Relaxed structures from a DFT study of the asymmetric 52° grain boundary (-8 -3 1)/(4 1 1) in θ-CuAl2

They can include metastable forms and reference structures, such as a clean host or a free molecule. Learned potentials proposed many of the starting structures, and made any amorphous part.

A form of the boundary (176 Al and 88 Cu atoms), relaxed in r2SCAN:
264
Lattice="9.7878 0 0.0104 0.9199 12.693 -0.0034 -4.166 -5.7013 30.608" pbc="T T T"
Al 10.067 10.004 0.15
Cu 5.073 7.489 0.172
Al 6.963 9.218 0.163
Al 9.278 7.283 0.468
Al 2.617 8.049 0.496
Cu 4.513 9.789 0.488
Al 4.958 1.124 0.887
Al 8.066 1.914 0.913
Cu 3.977 12.085 0.853
Al 0.604 -0.008 1.204
Cu 2.531 1.702 1.221
Al 8.175 11.888 1.174
Cu 1.964 3.989 1.607
Al 3.841 5.727 1.557
Al 6.95 6.502 1.603
Al 6.198 3.795 1.899
Al 9.284 4.552 1.932
Cu 1.357 6.274 1.918
Cu 0.793 8.578 2.188
Al 2.69 10.314 2.17
Al 5.859 11.061 2.239
Cu 10.035 10.898 2.529
Al 5.078 8.37 2.55
Al 8.147 9.137 2.606
Cu 8.58 0.499 2.937
Al 0.716 2.215 2.949
Al 3.857 3.003 3.017
Al 3.107 0.31 3.237
Al 6.176 1.077 3.311
Cu 8.092 2.793 3.343
Al 2.709 7.58 3.556
Cu 7.517 5.1 3.652
Al 9.389 6.8 3.688
Al 1.943 4.854 4.003
Al 5.033 5.645 3.966
Cu 6.906 7.35 4.035
Al 0.697 -0.425 4.211
Cu 6.393 9.659 4.337
Al 8.332 11.385 4.374
Al 0.738 9.511 4.507
Al 3.915 10.26 4.548
Cu 4.909 -0.752 4.588
Al 6.342 3.356 4.984
Cu 4.44 1.566 5.111
Al 9.399 4.119 5.196
Al 1.994 2.172 5.285
Al 8.594 1.451 5.435
Cu 3.935 3.897 5.426
Al 5.036 7.947 5.633
Cu 3.212 6.2 5.708
Al 8.299 8.661 5.685
Cu 2.548 8.542 5.778
Al 7.606 6.072 6.13
Al 0.752 6.677 6.15
Cu 2.021 10.895 6.173
Al 3.202 -0.337 6.335
Al 6.182 0.291 6.339
Cu 0.823 0.531 6.611
Al 6.48 10.366 6.779
Al 8.582 -0.984 6.896
Al 2.007 4.263 6.926
Cu 7.756 3.772 7.117
Al 5.243 2.736 7.344
Al 4.888 5.447 7.358
Al 0.789 9.149 7.403
Cu 3.92 9.936 7.395
Al 3.066 7.639 7.893
Cu 7.393 1.527 7.963
Al -0.053 2.361 7.964
Al 5.63 8.165 8.217
Al 2.878 1.535 8.265
Al -0.179 5.136 8.327
Al 8.423 7.829 8.3
Al 1.45 -0.888 8.5
Cu 6.738 -0.76 8.588
Cu 7.098 5.709 8.563
Al 4.289 -1.324 8.913
Cu 2.396 5.647 8.907
Cu 1.672 3.448 9.361
Cu 7.121 9.731 9.438
Al 4.182 3.974 9.523
Al -0.277 10.404 9.531
Al 5.444 1.194 9.662
Al 7.317 3.372 9.68
Al 0.988 7.535 9.734
Al 2.952 9.593 9.881
Al 8.483 0.52 9.997
Cu 1.136 1.174 10.024
Al 4.219 6.79 10.187
Cu 6.659 7.492 10.254
Cu 0.585 -1.072 10.782
Cu 6.042 5.241 10.832
Al 8.489 5.875 10.822
Al 2.978 -0.333 10.966
Al -0.186 3.093 11.076
Al 6.227 -1.102 11.155
Al 5.306 9.419 11.166
Al 1.765 5.164 11.26
Al 2.926 2.395 11.408
Cu 5.424 3.016 11.439
Al 8.372 8.735 11.483
Cu 1.013 9.372 11.497
Cu 4.858 0.817 12.151
Al 7.314 1.482 12.227
Cu 0.442 7.142 12.171
Al 2.888 7.839 12.277
Al -1.239 -1.372 12.503
Al 0.624 0.772 12.527
Al 4.152 4.967 12.519
Al 6.031 7.087 12.635
Al 1.857 -2.08 12.815
Al 7.203 4.246 12.836
Cu 4.323 -1.395 12.873
Cu -0.137 4.93 12.884
Cu -0.684 2.705 13.555
Al 1.771 3.379 13.632
Cu 4.685 9.067 13.584
Al 7.126 9.733 13.657
Al 2.982 0.536 13.876
Al 4.885 2.646 13.93
Al 8.379 6.873 13.921
Al 0.453 8.996 13.958
Al 6.111 -0.173 14.188
Cu -1.228 0.479 14.241
Al 1.661 6.159 14.218
Cu 4.12 6.828 14.271
Cu -1.792 -1.744 14.951
Al 0.665 -1.082 15.007
Cu 3.564 4.604 14.98
Al 6.02 5.268 15.043
Al 3.776 -1.789 15.338
Al 7.231 2.434 15.259
Al 2.798 8.77 15.272
Al -0.657 4.548 15.352
Al 0.554 1.714 15.568
Cu 3.011 2.377 15.63
Al 5.909 8.064 15.603
Cu 8.366 8.725 15.66
Cu 2.455 0.153 16.34
Al 4.913 0.823 16.392
Cu 7.802 6.503 16.37
Al 0.464 7.155 16.423
Al 6.122 -2.015 16.652
Al -1.805 0.109 16.689
Al 1.689 4.335 16.68
Al 3.593 6.445 16.734
Al -0.552 -2.752 16.953
Cu 1.889 -2.086 17.027
Al 4.804 3.602 16.978
Cu 7.258 4.277 17.055
Cu 6.711 2.051 17.727
Cu 2.251 8.377 17.737
Al -0.629 2.736 17.774
Al 4.718 9.062 17.795
Al 0.543 -0.106 17.976
Al 2.423 2.014 18.091
Al 5.95 6.209 18.083
Al 7.814 8.353 18.107
Al 3.686 -0.858 18.333
Cu 6.133 -0.161 18.44
Al -0.74 5.499 18.384
Cu 1.716 6.164 18.46
Cu 5.562 -2.391 19.113
Al -1.798 -1.754 19.128
Cu 1.151 3.965 19.171
Al 3.648 4.586 19.203
Al 1.268 -2.438 19.445
Al 4.809 1.817 19.35
Al 6.76 3.888 19.534
Al 0.347 8.084 19.456
Al 3.596 7.314 19.644
Al -1.915 1.107 19.788
Cu 0.532 1.74 19.778
Cu 5.989 8.053 19.828
Cu -0.085 -0.511 20.357
Al 2.355 0.191 20.423
Cu 5.439 5.807 20.586
Al -1.908 6.462 20.613
Al 3.622 -2.612 20.73
Al 5.586 -0.553 20.877
Al -0.743 3.609 20.931
Al 1.131 5.788 20.948
Al 6.852 -3.423 21.079
Al 2.393 3.007 21.088
Cu -0.547 -2.75 21.173
Cu 4.903 3.533 21.25
Cu 4.178 1.335 21.703
Al 2.285 8.305 21.698
Cu -0.524 1.272 22.047
Cu -0.163 7.741 22.022
Al 5.124 7.869 22.11
Al -1.849 -0.847 22.311
Al 6.753 1.845 22.284
Al 3.696 5.446 22.345
Al 0.944 -1.183 22.394
Al 6.627 4.62 22.646
Cu -0.819 5.454 22.647
Al 3.509 -0.658 22.718
Cu 2.654 -2.955 23.216
Al 5.786 -2.168 23.207
Al 1.686 1.534 23.252
Al 1.332 4.245 23.266
Cu -1.182 3.209 23.493
Al 4.568 2.718 23.685
Al -2.007 7.965 23.714
Al 0.094 -3.385 23.832
Cu 5.751 6.45 23.999
Al 0.393 6.69 24.272
Al 3.372 7.319 24.276
Cu 4.553 -3.913 24.437
Al 5.822 0.304 24.461
Al -1.032 0.909 24.48
Cu 4.026 -1.561 24.832
Al -1.724 -1.68 24.925
Cu 3.362 0.781 24.902
Al 1.539 -0.966 24.977
Cu 2.639 3.084 25.185
Al -2.02 5.53 25.175
Al 4.581 4.81 25.325
Al -2.825 2.862 25.414
Cu 2.134 5.415 25.499
Al 0.233 3.625 25.626
Cu 1.666 7.733 26.023
Al 2.659 -3.279 26.062
Al 5.836 -2.53 26.103
Al -1.757 -4.404 26.236
Cu 0.182 -2.678 26.274
Al 5.878 7.406 26.4
Cu -0.332 -0.369 26.576
Al 1.541 1.336 26.645
Al 4.631 2.128 26.608
Al -2.815 0.182 26.923
Cu -0.942 1.881 26.958
Al 3.865 -0.599 27.054
Cu -1.518 4.188 27.267
Al 0.399 5.905 27.3
Al 3.467 6.672 27.373
Al 2.717 3.978 27.594
Al 5.858 4.766 27.661
Cu -2.006 6.483 27.674
Al -1.573 -2.155 28.004
Cu -3.461 -3.916 28.081
Al 1.497 -1.389 28.06
Al 0.716 -4.08 28.371
Al 3.884 -3.333 28.44
Cu 5.781 -1.597 28.422
Cu 5.217 0.707 28.693
Al -2.709 2.43 28.678
Al 0.376 3.186 28.712
Al -0.375 0.479 29.008
Cu 4.611 2.992 29.003
Al 2.734 1.255 29.053
Al -1.601 -4.907 29.436
Cu 4.043 5.279 29.389
Al 5.97 6.99 29.406
Al -1.491 5.067 29.697
Al 1.616 5.857 29.724
Cu 2.597 -5.104 29.758
Cu 2.061 -2.808 30.122
Al 3.957 -1.068 30.114
Al -2.703 -0.302 30.143
Al -0.388 -2.237 30.447
Cu 1.501 -0.508 30.439
Al -3.493 -3.023 30.461
